Relaxed point defects in La2HfSe5 (Pnma)

Each is one defect in a periodic cell, named by the atoms that it adds and removes. Nearby atoms may have rearranged, and its site needn't be the most stable one. Unless it was free, the lattice is the bulk crystal's, which may come from another functional.

Se in place of one La atom (Hf8La15Se41, charge -3), relaxed in r2SCAN:
64
Lattice="0 8.5545 -7.7699 0 8.5545 7.7699 12.0505 0 0" pbc="T T T"
Se 5.613 8.78 -6.141
Se 2.488 6.426 -5.191
Se 11.063 8.858 -5.196
Se 2.285 10.721 -4.936
Hf 11.966 6.421 -4.515
Se 5.959 6.339 -4.265
La 8.091 8.557 -4.313
La 3.876 4.331 -3.597
La 3.899 8.539 -3.55
Se 6.064 10.706 -3.358
La 3.896 12.821 -3.45
Hf 0.121 10.71 -3.336
Se 9.758 6.402 -2.787
Se 0.825 4.625 -2.564
Se 0.928 8.271 -2.566
Se 9.556 10.727 -2.643
Se 0.865 13.161 -2.506
Se 6.916 8.227 -1.356
Se 6.905 4.489 -1.307
Se 7.026 13.088 -1.315
Se 3.479 2.797 -1.209
Se 3.533 10.697 -1.234
Se 3.717 6.398 -1.079
Se 3.918 14.834 -1.077
Hf 6.128 10.664 -0.568
Hf 5.987 1.969 -0.505
Se 0.033 2.184 -0.515
La 9.909 4.262 -0.455
Se 0.071 10.678 -0.468
La 9.909 8.579 -0.43
La 9.995 12.832 -0.396
Se 11.906 6.497 0.43
La 2.094 8.555 0.359
La 2.078 12.925 0.386
Se 11.987 14.932 0.457
La 1.806 4.28 0.604
Hf 5.901 6.35 0.576
Hf 6.06 14.91 0.634
Se 8.318 2.167 1.086
Se 8.269 10.659 1.122
Se 8.482 6.429 1.267
Se 5.104 8.82 1.335
Se 8.595 14.885 1.344
Se 5.195 12.477 1.384
Se 5.207 3.944 1.466
Se 11.179 4.011 2.503
Se 11.01 8.901 2.491
Se 2.414 6.42 2.632
Se 11.072 12.523 2.556
Se 2.193 10.708 2.736
Hf 11.857 6.533 3.296
La 8.033 4.254 3.433
Se 5.882 6.427 3.461
La 8.024 8.524 3.52
La 8.052 12.778 3.522
La 3.745 8.547 4.259
Se 5.965 10.579 4.422
Hf 0.005 10.731 4.451
Se 9.733 6.375 4.942
Se 9.489 10.654 5.145
Se 0.739 8.255 5.183
Se 7.143 8.188 6.512
Se 3.58 9.038 7.073
La 10.13 8.538 7.391

Se in place of one La atom (Hf8La15Se41, charge -5), relaxed in r2SCAN:
64
Lattice="0 8.5545 -7.7699 0 8.5545 7.7699 12.0505 0 0" pbc="T T T"
Se 2.28 9.268 -6.619
Se 5.619 8.867 -6.471
Se 10.969 8.894 -5.195
Se 2.449 6.088 -5.065
Hf 11.942 6.445 -4.536
Se 5.878 6.446 -4.388
La 8.015 8.562 -4.407
La 3.591 8.729 -4.257
Se 2.255 11.333 -4.271
La 3.995 4.259 -3.382
Se 6.042 10.616 -3.421
Hf 12.008 10.716 -3.267
La 4.252 12.975 -3.184
Se 9.738 6.404 -2.883
Se 0.864 8.263 -2.596
Se 9.432 10.694 -2.592
Se 0.742 4.58 -2.532
Se 0.437 13.229 -2.3
Se 6.938 4.581 -1.456
Se 6.919 13.088 -1.411
Se 3.682 2.182 -1.307
Se 7.001 8.191 -1.35
Se 3.56 10.706 -1.153
Se 3.705 6.235 -0.982
Se 3.741 14.988 -1.034
Hf 6.234 2.1 -0.69
Se 12.025 2.169 -0.604
La 10.085 4.307 -0.578
Hf 6.13 10.608 -0.599
La 10.009 8.493 -0.474
La 10.053 12.874 -0.463
Se 0.091 10.613 -0.446
La 2.189 8.452 0.363
La 2.036 12.876 0.416
Se 0.026 6.366 0.48
Hf 5.926 6.357 0.506
Hf 5.971 14.95 0.502
Se 12.005 15.013 0.52
La 2.141 3.728 0.71
Se 8.429 2.185 0.959
Se 8.332 10.671 1.031
Se 8.547 6.365 1.193
Se 8.548 14.941 1.186
Se 5.148 8.798 1.329
Se 5.337 3.894 1.402
Se 5.266 12.501 1.369
Se 11.111 3.977 2.527
Se 11.066 8.852 2.454
Se 11.087 12.526 2.488
Se 2.481 6.359 2.775
Se 2.261 10.655 2.788
La 8.089 4.222 3.342
Hf 11.907 6.475 3.313
Se 5.988 6.464 3.359
La 8.092 8.56 3.369
La 8.026 12.833 3.353
Se 6.093 10.634 4.236
La 3.839 8.547 4.414
Hf 0.016 10.714 4.404
Se 9.664 6.436 4.876
Se 9.47 10.686 5.048
Se 0.752 8.259 5.207
Se 6.997 8.208 6.294
La 10.136 8.535 7.3

Se in place of one La atom (Hf8La15Se41, charge -2, atomic moments summing to 0.7 μB), relaxed in r2SCAN:
64
Lattice="0 8.5545 -7.7699 0 8.5545 7.7699 12.0505 0 0" pbc="T T T"
Se 5.314 8.882 -6.352
Se 11.047 8.881 -5.19
Se 2.486 6.383 -5.15
Se 2.224 10.724 -4.978
Hf 11.966 6.463 -4.479
Se 5.945 6.446 -4.254
La 8.06 8.599 -4.325
La 3.83 8.577 -3.587
La 3.893 12.762 -3.567
La 3.935 4.302 -3.453
Se 6.06 10.694 -3.393
Hf 0.095 10.721 -3.326
Se 9.78 6.438 -2.782
Se 9.543 10.731 -2.613
Se 0.891 4.666 -2.5
Se 0.891 8.3 -2.525
Se 0.855 13.188 -2.522
Se 6.961 4.617 -1.333
Se 6.988 8.285 -1.318
Se 6.958 13.13 -1.316
Se 3.605 2.312 -1.232
Se 3.537 10.71 -1.225
Se 4.159 14.635 -1.202
Se 3.756 6.471 -1.061
Hf 6.145 2.17 -0.566
Se 0.101 2.188 -0.484
Hf 6.127 10.696 -0.542
La 10.009 4.289 -0.443
La 9.994 8.572 -0.438
Se 0.094 10.734 -0.434
La 9.958 12.831 -0.381
La 2.096 4.237 0.431
La 2.084 12.999 0.381
Se 12.017 6.437 0.457
La 2.118 8.605 0.471
Se 11.832 14.907 0.549
Hf 5.954 6.453 0.571
Hf 6.033 15.016 0.701
Se 8.34 2.191 1.088
Se 8.316 10.692 1.127
Se 8.551 6.438 1.263
Se 8.548 14.981 1.303
Se 5.185 4.005 1.373
Se 5.156 8.883 1.388
Se 5.196 12.549 1.423
Se 11.112 3.956 2.514
Se 11.132 8.861 2.56
Se 11.101 12.542 2.604
Se 2.452 6.495 2.722
Se 2.266 10.688 2.858
Hf 11.879 6.365 3.263
La 8.061 4.273 3.449
Se 5.941 6.43 3.414
La 8.095 8.557 3.474
La 8.079 12.856 3.498
Se 6.117 10.707 4.355
La 4.01 8.583 4.475
Hf 0.051 10.844 4.488
Se 9.71 6.376 4.948
Se 0.481 8.263 5.188
Se 9.516 10.712 5.151
Se 6.949 8.273 6.436
Se 2.338 7.753 6.819
La 10.102 8.585 7.382

Se in place of one La atom (Hf8La15Se41, charge -4, atomic moments summing to 0.6 μB), loosely relaxed in r2SCAN:
64
Lattice="0 8.5545 -7.7699 0 8.5545 7.7699 12.0505 0 0" pbc="T T T"
Se 5.581 8.841 -6.434
Se 2.362 9.474 -6.402
Se 11 8.876 -5.189
Se 2.483 6.169 -5.097
Hf 11.96 6.428 -4.525
Se 5.905 6.417 -4.376
La 8.033 8.544 -4.415
Se 2.17 11.223 -4.437
La 3.704 8.673 -3.999
La 3.98 4.244 -3.426
Se 6.052 10.627 -3.436
Hf 11.974 10.694 -3.24
La 4.174 12.946 -3.248
Se 9.748 6.39 -2.869
Se 0.871 8.256 -2.581
Se 9.42 10.688 -2.586
Se 0.811 4.568 -2.533
Se 0.548 13.197 -2.351
Se 6.926 4.562 -1.438
Se 6.989 8.198 -1.359
Se 6.892 13.093 -1.425
Se 3.643 2.154 -1.331
Se 3.546 10.671 -1.225
Se 3.725 6.312 -1.059
Se 3.741 14.988 -1.063
Hf 6.202 2.092 -0.671
Se 0.002 2.168 -0.577
Hf 6.126 10.62 -0.605
La 10.058 4.282 -0.548
La 9.984 8.489 -0.454
La 10.068 12.875 -0.461
Se 0.071 10.62 -0.44
La 2.157 8.473 0.369
La 2.065 12.884 0.404
Se 0.009 6.36 0.468
Hf 5.924 6.368 0.508
Hf 5.96 14.947 0.505
Se 12.017 15.007 0.51
La 2.151 3.929 0.55
Se 8.401 2.172 0.98
Se 8.325 10.677 1.034
Se 8.53 6.365 1.2
Se 8.544 14.924 1.184
Se 5.133 8.806 1.32
Se 5.223 12.496 1.348
Se 5.26 3.91 1.385
Se 11.075 3.982 2.54
Se 11.067 8.843 2.46
Se 11.11 12.522 2.501
Se 2.476 6.361 2.72
Se 2.257 10.649 2.77
Hf 11.904 6.462 3.31
La 8.087 4.233 3.36
Se 5.975 6.454 3.366
La 8.096 8.552 3.393
La 8.046 12.82 3.366
Se 6.099 10.632 4.244
La 3.851 8.536 4.392
Hf 0.036 10.702 4.415
Se 9.687 6.423 4.905
Se 9.492 10.679 5.062
Se 0.775 8.252 5.201
Se 6.985 8.21 6.315
La 10.143 8.535 7.312

Se in place of one Hf atom (Hf7La16Se41, charge +4), relaxed in r2SCAN:
64
Lattice="0 8.5545 -7.7699 0 8.5545 7.7699 12.0505 0 0" pbc="T T T"
La 2.062 8.559 -7.229
Se 5.238 8.792 -6.372
Se 11.403 8.745 -5.423
Se 2.504 6.439 -4.982
Se 2.421 10.726 -4.968
La 7.998 8.561 -4.46
Hf 11.972 6.383 -4.311
Se 6.005 6.355 -4.234
Se 0.005 10.674 -3.843
Se 6.026 10.756 -3.552
La 3.972 4.284 -3.326
La 3.973 8.549 -3.307
La 3.871 12.866 -3.179
Se 9.629 6.349 -2.909
Se 9.622 10.683 -2.846
Se 0.818 4.625 -2.421
Se 0.725 8.373 -2.346
Se 0.74 13.015 -2.321
Se 6.798 8.325 -1.424
Se 6.841 13.131 -1.437
Se 3.562 2.109 -1.121
Se 6.486 4.455 -1.134
Se 3.474 10.678 -1.127
Se 3.652 6.48 -0.962
Se 3.672 14.962 -0.983
Hf 6.168 1.837 -0.593
La 10.026 4.27 -0.589
La 10.001 8.527 -0.632
La 10.011 12.858 -0.636
Se 0.064 2.125 -0.501
Hf 6.096 10.757 -0.542
Se 12.017 10.7 -0.017
La 2.007 4.274 0.51
Se 11.926 6.413 0.507
Hf 5.94 14.911 0.53
Se 11.941 14.98 0.518
Hf 5.895 6.709 0.572
La 2.03 8.567 0.592
La 2.054 12.832 0.606
Se 8.389 10.679 0.939
Se 8.415 2.075 0.953
Se 5.572 4.091 1.111
Se 8.501 6.449 1.089
Se 8.542 14.976 1.122
Se 5.22 12.523 1.419
Se 5.185 9.012 1.491
Se 11.379 4.063 2.349
Se 11.292 8.899 2.555
Se 11.305 12.482 2.551
Se 2.519 6.36 2.756
Se 2.364 10.697 2.952
La 8.104 12.769 3.167
La 8.053 4.274 3.302
La 8.043 8.552 3.333
Se 5.889 6.356 3.376
Hf 11.992 6.446 3.425
La 3.988 8.547 4.415
Se 6.162 10.738 4.379
Hf 0.135 10.686 4.486
Se 9.699 6.416 4.827
Se 9.539 10.711 4.993
Se 0.841 8.194 5.325
Se 6.869 8.087 6.266
La 10.016 8.522 7.148

Se in place of one Hf atom (Hf7La16Se41, charge -2), relaxed in r2SCAN:
64
Lattice="0 8.5545 -7.7699 0 8.5545 7.7699 12.0505 0 0" pbc="T T T"
La 2.064 8.557 -7.375
Se 5.088 8.846 -6.443
Se 10.98 8.75 -5.263
Se 2.481 6.39 -5.184
Se 2.272 10.69 -5.116
Hf 11.913 6.434 -4.509
Se 5.926 6.435 -4.332
La 8.128 8.553 -4.279
La 3.931 4.274 -3.502
La 3.884 8.587 -3.511
Se 6.017 10.688 -3.541
La 3.888 12.794 -3.51
Se 9.783 6.372 -2.786
Se 0.733 10.69 -2.822
Se 0.927 4.552 -2.562
Se 0.976 8.106 -2.535
Se 0.98 13.272 -2.536
Se 9.141 10.689 -2.354
Se 6.937 8.166 -1.365
Se 6.934 13.212 -1.366
Se 3.522 2.133 -1.289
Se 6.926 4.562 -1.349
Se 3.701 10.689 -1.199
Se 3.773 6.393 -1.121
Se 3.771 14.987 -1.119
Hf 6.342 10.689 -0.7
Hf 6.108 2.135 -0.575
Se 0.037 2.136 -0.454
La 9.946 4.294 -0.376
La 9.936 8.553 -0.435
Se 0.074 10.69 -0.358
La 9.934 12.824 -0.433
La 2.069 4.266 0.394
Se 12.002 6.442 0.415
La 2.144 8.531 0.363
La 2.144 12.845 0.363
Se 12.001 14.934 0.414
Hf 5.915 6.416 0.57
Hf 5.915 14.964 0.57
Se 8.265 2.135 1.095
Se 8.329 10.69 1.168
Se 5.089 3.978 1.327
Se 8.484 6.451 1.26
Se 5.198 8.863 1.338
Se 5.198 12.517 1.339
Se 8.483 14.928 1.259
Se 10.977 4.075 2.507
Se 11.116 8.85 2.523
Se 11.115 12.528 2.524
Se 2.482 6.434 2.586
Se 2.27 10.689 2.758
Hf 11.914 6.39 3.261
Se 5.929 6.391 3.437
La 8.128 4.271 3.491
La 8.08 8.549 3.475
La 8.078 12.83 3.477
La 3.931 8.549 4.268
Se 6.078 10.689 4.344
Hf 0.082 10.689 4.45
Se 9.783 6.452 4.985
Se 9.547 10.69 5.148
Se 0.927 8.272 5.208
Se 6.928 8.262 6.421
La 9.948 8.533 7.395

Se in place of one Hf atom (Hf7La16Se41, charge +1, atomic moments summing to 0.7 μB), relaxed in r2SCAN:
64
Lattice="0 8.5545 -7.7699 0 8.5545 7.7699 12.0505 0 0" pbc="T T T"
La 2.058 8.551 -7.294
Se 5.157 8.862 -6.381
Se 11.382 8.761 -5.409
Se 2.513 6.424 -5.058
Se 2.348 10.69 -4.989
La 8.023 8.561 -4.377
Se 5.948 6.423 -4.344
Hf 11.995 6.375 -4.341
Se 0.025 10.69 -3.804
La 3.989 4.278 -3.394
La 3.947 8.544 -3.363
Se 6.07 10.69 -3.415
La 3.946 12.838 -3.361
Se 9.705 6.415 -2.88
Se 9.614 10.689 -2.775
Se 0.878 4.59 -2.469
Se 0.778 8.296 -2.388
Se 0.776 13.081 -2.388
Se 6.858 4.576 -1.388
Se 6.883 8.256 -1.389
Se 6.883 13.123 -1.389
Se 3.523 2.135 -1.204
Se 3.493 10.69 -1.182
Se 3.711 6.425 -1.051
Se 3.71 14.956 -1.048
Hf 6.122 2.135 -0.554
La 9.95 4.287 -0.564
Hf 6.117 10.689 -0.56
Se 0.033 2.135 -0.506
La 10.013 8.54 -0.542
La 10.013 12.838 -0.544
Se 0.021 10.689 -0.086
La 2.06 4.275 0.476
Se 11.939 6.383 0.495
La 2.069 8.545 0.525
La 2.068 12.832 0.526
Se 11.94 14.995 0.493
Hf 5.923 6.403 0.56
Hf 5.924 14.975 0.561
Se 8.37 2.135 1.047
Se 8.36 10.69 1.008
Se 8.525 6.402 1.187
Se 8.525 14.975 1.188
Se 5.156 3.961 1.389
Se 5.196 8.851 1.395
Se 5.195 12.527 1.394
Se 11.384 4.063 2.361
Se 11.227 8.856 2.548
Se 11.227 12.524 2.548
Se 2.513 6.402 2.712
Se 2.337 10.69 2.877
La 8.024 4.263 3.394
Se 5.948 6.4 3.425
Hf 11.996 6.45 3.428
La 8.043 8.561 3.359
La 8.042 12.816 3.361
La 3.99 8.547 4.378
Se 6.097 10.689 4.352
Hf 0.117 10.689 4.466
Se 9.705 6.41 4.89
Se 9.539 10.688 5.037
Se 0.879 8.234 5.3
Se 6.857 8.247 6.382
La 9.949 8.536 7.206

Se in place of one Hf atom (Hf7La16Se41, charge +3, atomic moments summing to 0.7 μB), relaxed in r2SCAN:
64
Lattice="0 8.5545 -7.7699 0 8.5545 7.7699 12.0505 0 0" pbc="T T T"
La 2.057 8.553 -7.238
Se 5.242 8.788 -6.37
Se 11.397 8.754 -5.407
Se 2.513 6.429 -5.002
Se 2.41 10.728 -4.976
La 7.997 8.557 -4.442
Hf 11.982 6.381 -4.302
Se 6.004 6.349 -4.23
Se 0.001 10.669 -3.81
Se 6.019 10.758 -3.545
La 3.965 4.275 -3.34
La 3.956 8.548 -3.312
La 3.849 12.872 -3.183
Se 9.627 6.363 -2.889
Se 9.613 10.68 -2.834
Se 0.839 4.594 -2.431
Se 0.734 8.303 -2.368
Se 0.753 13.092 -2.35
Se 6.791 8.327 -1.42
Se 6.846 13.132 -1.43
Se 3.569 2.109 -1.12
Se 6.489 4.451 -1.13
Se 3.473 10.679 -1.131
Se 3.661 6.478 -0.973
Se 3.684 14.97 -0.992
Hf 6.172 1.835 -0.592
La 10.027 4.276 -0.582
La 10.037 8.533 -0.599
La 10.053 12.851 -0.61
Se 0.062 2.126 -0.501
Hf 6.097 10.761 -0.548
Se 0.007 10.696 -0.091
La 2.002 4.281 0.501
Se 11.925 6.386 0.515
Hf 5.936 14.902 0.536
Se 11.94 15.009 0.525
Hf 5.888 6.716 0.577
La 2.006 8.563 0.582
La 2.025 12.838 0.592
Se 8.386 10.681 0.94
Se 8.415 2.073 0.962
Se 5.577 4.095 1.115
Se 8.492 6.445 1.093
Se 8.539 14.982 1.129
Se 5.213 12.519 1.419
Se 5.18 9.014 1.489
Se 11.372 4.053 2.364
Se 11.241 8.855 2.547
Se 11.268 12.519 2.533
Se 2.527 6.371 2.736
Se 2.346 10.7 2.924
La 8.132 12.771 3.172
La 8.056 4.273 3.319
La 8.071 8.55 3.338
Se 5.89 6.359 3.382
Hf 12.001 6.444 3.444
La 3.979 8.557 4.398
Se 6.163 10.737 4.376
Hf 0.118 10.682 4.466
Se 9.695 6.401 4.849
Se 9.53 10.714 5.02
Se 0.871 8.229 5.319
Se 6.871 8.087 6.269
La 10.021 8.52 7.155

La in place of one Se atom (Hf8La17Se39, charge +1, atomic moments summing to 1.2 μB), relaxed in r2SCAN:
64
Lattice="0 8.5545 -7.7699 0 8.5545 7.7699 12.0505 0 0" pbc="T T T"
La 2.103 8.604 -7.305
Se 5.151 8.9 -6.372
Se 11.119 8.799 -5.251
Se 2.437 6.581 -4.965
Se 2.363 10.693 -4.978
Hf 11.891 6.314 -4.549
Se 5.936 6.462 -4.317
La 8.107 8.576 -4.297
Hf 0.083 10.693 -3.635
La 3.923 4.286 -3.429
Se 6.165 10.693 -3.366
La 4.006 8.595 -3.329
La 4.007 12.793 -3.328
Se 9.769 6.332 -2.871
Se 0.842 4.571 -2.601
Se 9.731 10.693 -2.418
Se 0.803 8.632 -2.163
Se 0.802 12.753 -2.162
Se 6.931 4.551 -1.362
Se 6.84 8.211 -1.365
Se 6.841 13.176 -1.365
Se 3.522 2.139 -1.251
Se 3.775 6.32 -1.1
Se 3.546 10.694 -1.127
Se 3.774 15.067 -1.098
Hf 6.119 2.139 -0.551
Se 0.078 2.14 -0.481
La 9.977 4.219 -0.461
La 9.757 8.275 -0.51
Hf 6.153 10.694 -0.524
La 9.76 13.113 -0.512
La 12.001 10.692 0.042
Se 12.037 6.385 0.433
Se 12.036 15.003 0.432
La 2.106 4.229 0.466
La 2.365 8.334 0.521
La 2.363 13.053 0.522
Hf 5.952 6.315 0.58
Hf 5.952 15.072 0.58
Se 8.382 10.694 1.036
Se 8.32 2.14 1.11
Se 8.509 6.302 1.282
Se 8.509 15.083 1.282
Se 5.151 3.931 1.398
Se 5.268 8.807 1.423
Se 5.267 12.58 1.422
Se 11.086 8.881 2.39
Se 11.087 12.506 2.39
Se 11.12 4.033 2.519
Se 2.207 10.693 2.658
Se 2.437 6.253 2.805
Hf 11.891 6.52 3.221
La 7.988 8.566 3.393
La 7.985 12.819 3.395
La 8.108 4.256 3.476
Se 5.938 6.371 3.453
La 3.923 8.546 4.341
Se 6.037 10.693 4.336
Hf 0.073 10.693 4.399
Se 9.769 6.501 4.899
Se 9.547 10.693 5.047
Se 0.843 8.262 5.169
Se 6.93 8.281 6.406
La 9.976 8.614 7.31

La in place of one Se atom (Hf8La17Se39, charge +3), relaxed in r2SCAN:
64
Lattice="0 8.5545 -7.7699 0 8.5545 7.7699 12.0505 0 0" pbc="T T T"
La 2.044 8.574 -7.25
Se 5.088 8.816 -6.412
Se 11.163 8.697 -5.347
Se 2.487 6.459 -5.031
Se 2.328 10.75 -4.781
Hf 11.957 6.316 -4.369
La 8.083 8.488 -4.363
Se 5.934 6.416 -4.32
Hf 12.013 10.387 -3.541
La 3.974 8.529 -3.37
Se 6.173 10.573 -3.426
La 4.321 12.753 -3.448
La 3.993 4.276 -3.333
Se 9.728 6.363 -2.838
Se 9.496 10.583 -2.685
Se 0.904 4.557 -2.494
Se 0.833 8.206 -2.421
La 0.83 13.904 -2.386
Se 6.896 4.54 -1.363
Se 6.814 13.084 -1.401
Se 6.917 8.175 -1.336
Se 3.51 2.111 -1.177
Se 3.555 10.724 -1.195
Se 3.591 14.858 -1.107
Se 3.732 6.394 -0.978
Se 0.223 11.248 -0.948
La 9.949 4.258 -0.551
Hf 6.123 2.08 -0.547
La 9.992 8.525 -0.53
Hf 6.116 10.596 -0.535
Se 0.037 2.15 -0.411
La 9.729 12.781 -0.374
Se 12.013 6.375 0.267
Se 12.002 14.885 0.319
La 2.066 4.242 0.543
La 2.113 8.567 0.463
Hf 5.967 6.369 0.575
Hf 5.901 14.95 0.576
La 2.207 12.758 0.743
Se 8.366 2.112 1.057
Se 8.297 10.625 1.087
Se 8.478 14.969 1.211
Se 8.653 6.394 1.258
Se 5.211 3.927 1.397
Se 5.133 8.796 1.401
Se 5.232 12.503 1.443
Se 11.263 9.162 2.201
Se 11.201 12.537 2.481
Se 11.404 4.037 2.822
Se 2.324 6.335 2.819
Hf 11.679 6.72 2.891
Se 2.351 10.638 2.878
La 8.187 4.207 3.4
Se 6.017 6.402 3.404
La 8.038 8.562 3.419
La 8.003 12.801 3.427
La 3.968 8.51 4.388
Se 6.071 10.658 4.381
Hf 0.095 10.771 4.398
Se 9.85 6.381 4.913
Se 9.556 10.662 5.039
Se 0.745 8.312 5.153
Se 6.856 8.189 6.39
La 9.979 8.538 7.243

La in place of one Se atom (Hf8La17Se39, charge +5), loosely relaxed in r2SCAN:
64
Lattice="0 8.5545 -7.7699 0 8.5545 7.7699 12.0505 0 0" pbc="T T T"
La 2.077 8.592 -7.154
Se 5.118 8.794 -6.379
Se 11.182 8.699 -5.373
Se 2.504 6.445 -5
Se 2.361 10.726 -4.792
La 8.071 8.476 -4.379
Hf 11.974 6.346 -4.338
Se 5.944 6.397 -4.299
Hf 12.044 10.376 -3.605
Se 6.172 10.55 -3.379
La 4.31 12.71 -3.412
La 4.014 4.278 -3.27
La 4.006 8.504 -3.317
Se 9.728 6.344 -2.861
Se 9.529 10.583 -2.698
Se 0.914 4.586 -2.47
Se 0.835 8.253 -2.387
La 0.795 14.112 -2.369
Se 6.805 13.069 -1.387
Se 6.926 4.537 -1.323
Se 6.919 8.15 -1.317
Se 3.509 2.088 -1.14
Se 3.557 10.665 -1.131
Se 0.303 11.502 -1.149
Se 3.536 14.826 -1.106
Se 3.744 6.365 -0.916
La 9.95 4.209 -0.561
La 9.941 8.474 -0.606
Se 0.069 2.107 -0.454
Hf 6.13 2.069 -0.514
Hf 6.124 10.587 -0.5
La 9.708 12.77 -0.38
Se 12.016 6.342 0.196
Se 12.033 14.899 0.323
La 2.153 8.506 0.525
La 2.065 4.204 0.578
Hf 5.978 6.346 0.586
Hf 5.911 14.934 0.586
La 2.236 12.709 0.845
Se 8.39 2.078 1.055
Se 8.332 10.615 1.092
Se 8.486 14.965 1.194
Se 8.764 6.409 1.324
Se 5.256 3.904 1.438
Se 5.197 8.783 1.455
Se 5.237 12.493 1.46
Se 11.38 9.23 2.011
Se 11.25 12.563 2.447
Hf 11.432 6.804 2.697
Se 11.424 4.075 2.803
Se 2.243 6.367 2.834
Se 2.38 10.618 2.933
La 8.131 4.163 3.385
Se 5.98 6.365 3.409
La 7.909 8.587 3.413
La 8.006 12.801 3.428
La 4 8.503 4.426
Se 6.057 10.686 4.415
Hf 0.083 10.857 4.365
Se 9.781 6.373 4.867
Se 0.512 8.34 5.027
Se 9.55 10.657 4.986
Se 6.808 8.172 6.382
La 9.983 8.528 7.195

La in place of one Se atom (Hf8La17Se39, charge -1), loosely relaxed in r2SCAN:
64
Lattice="0 8.5545 -7.7699 0 8.5545 7.7699 12.0505 0 0" pbc="T T T"
La 2.277 8.45 -7.59
Se 5.08 8.87 -6.403
Se 2.564 6.343 -5.203
Se 10.932 8.861 -5.107
La 1.3 10.693 -5.124
Hf 0.007 6.472 -4.493
Se 6.034 6.316 -4.359
La 8.083 8.539 -4.277
La 3.984 4.221 -3.57
Se 6.025 10.693 -3.526
La 4.137 8.395 -3.395
La 4.138 12.99 -3.397
Hf 11.577 10.695 -2.994
Se 1.143 8.491 -2.818
Se 1.144 12.896 -2.816
Se 9.897 6.455 -2.71
Se 0.961 4.556 -2.581
Se 9.092 10.693 -2.327
Se 3.609 2.139 -1.359
Se 6.847 8.208 -1.367
Se 3.549 10.692 -1.363
Se 6.847 13.178 -1.366
Se 6.982 4.57 -1.312
Se 3.819 6.425 -1.188
Se 3.818 14.959 -1.188
Hf 6.155 2.139 -0.576
Hf 6.119 10.693 -0.611
Se 0.167 2.139 -0.253
La 9.988 4.271 -0.335
La 9.863 8.549 -0.303
Se 12 10.692 -0.344
La 9.862 12.837 -0.302
La 2.28 4.382 0.185
La 2.118 8.582 0.352
La 2.118 12.801 0.353
Se 12.03 6.377 0.452
Se 12.03 15.007 0.451
Hf 5.927 6.424 0.574
Hf 5.925 14.962 0.575
Se 8.28 2.139 1.137
Se 8.227 10.693 1.201
Se 8.503 6.41 1.285
Se 5.067 8.873 1.282
Se 5.068 12.512 1.281
Se 8.502 14.975 1.284
Se 5.082 3.961 1.367
Se 11.161 8.814 2.546
Se 11.162 12.573 2.547
Se 2.565 6.489 2.57
Se 10.93 3.971 2.664
Se 2.271 10.691 2.693
Hf 0.007 6.361 3.276
Se 6.035 6.514 3.411
La 8.083 4.292 3.494
La 8.245 8.542 3.554
La 8.246 12.845 3.554
La 3.987 8.61 4.202
Se 6.204 10.694 4.311
Hf 0.162 10.693 4.405
Se 9.896 6.376 5.059
Se 0.96 8.276 5.187
Se 9.678 10.693 5.213
Se 6.981 8.262 6.458
La 9.987 8.56 7.435

La in place of one Se atom (Hf8La17Se39, charge +2, atomic moments summing to 0.5 μB), loosely relaxed in r2SCAN:
64
Lattice="0 8.5545 -7.7699 0 8.5545 7.7699 12.0505 0 0" pbc="T T T"
La 2.06 8.568 -7.253
Se 5.11 8.825 -6.405
Se 11.153 8.703 -5.34
Se 2.489 6.454 -5.04
Se 2.315 10.711 -4.827
Hf 11.96 6.319 -4.389
La 8.072 8.498 -4.356
Se 5.932 6.415 -4.318
Hf 12.029 10.398 -3.538
La 3.961 8.544 -3.375
Se 6.151 10.563 -3.422
La 4.255 12.772 -3.409
La 3.981 4.274 -3.346
Se 9.736 6.364 -2.837
Se 9.5 10.585 -2.688
Se 0.906 4.553 -2.503
Se 0.835 8.204 -2.429
La 0.864 13.89 -2.39
Se 6.905 4.545 -1.36
Se 6.813 13.08 -1.396
Se 6.953 8.17 -1.318
Se 3.515 2.116 -1.18
Se 3.547 10.693 -1.199
Se 3.606 14.912 -1.09
Se 3.74 6.391 -0.982
Se 0.211 11.238 -0.935
Hf 6.126 2.09 -0.544
La 9.954 4.259 -0.542
La 9.994 8.526 -0.526
Hf 6.102 10.59 -0.549
Se 0.043 2.149 -0.413
La 9.729 12.784 -0.382
Se 12.014 6.372 0.269
Se 12.004 14.882 0.326
La 2.073 4.243 0.549
La 2.119 8.569 0.466
Hf 5.974 6.374 0.58
Hf 5.903 14.958 0.573
La 2.243 12.752 0.7
Se 8.371 2.115 1.055
Se 8.288 10.624 1.084
Se 8.479 14.969 1.216
Se 8.661 6.384 1.266
Se 5.214 3.935 1.403
Se 5.137 8.802 1.395
Se 5.243 12.506 1.439
Se 11.261 9.153 2.208
Se 11.185 12.536 2.482
Se 11.401 4.036 2.821
Se 2.329 6.347 2.811
Hf 11.683 6.705 2.901
Se 2.345 10.64 2.872
La 8.114 4.207 3.41
Se 6.006 6.417 3.412
La 8.028 8.554 3.417
La 8.011 12.803 3.429
La 3.966 8.502 4.387
Se 6.071 10.66 4.38
Hf 0.093 10.764 4.394
Se 9.842 6.373 4.921
Se 9.554 10.657 5.041
Se 0.745 8.309 5.151
Se 6.872 8.199 6.396
La 9.987 8.535 7.247
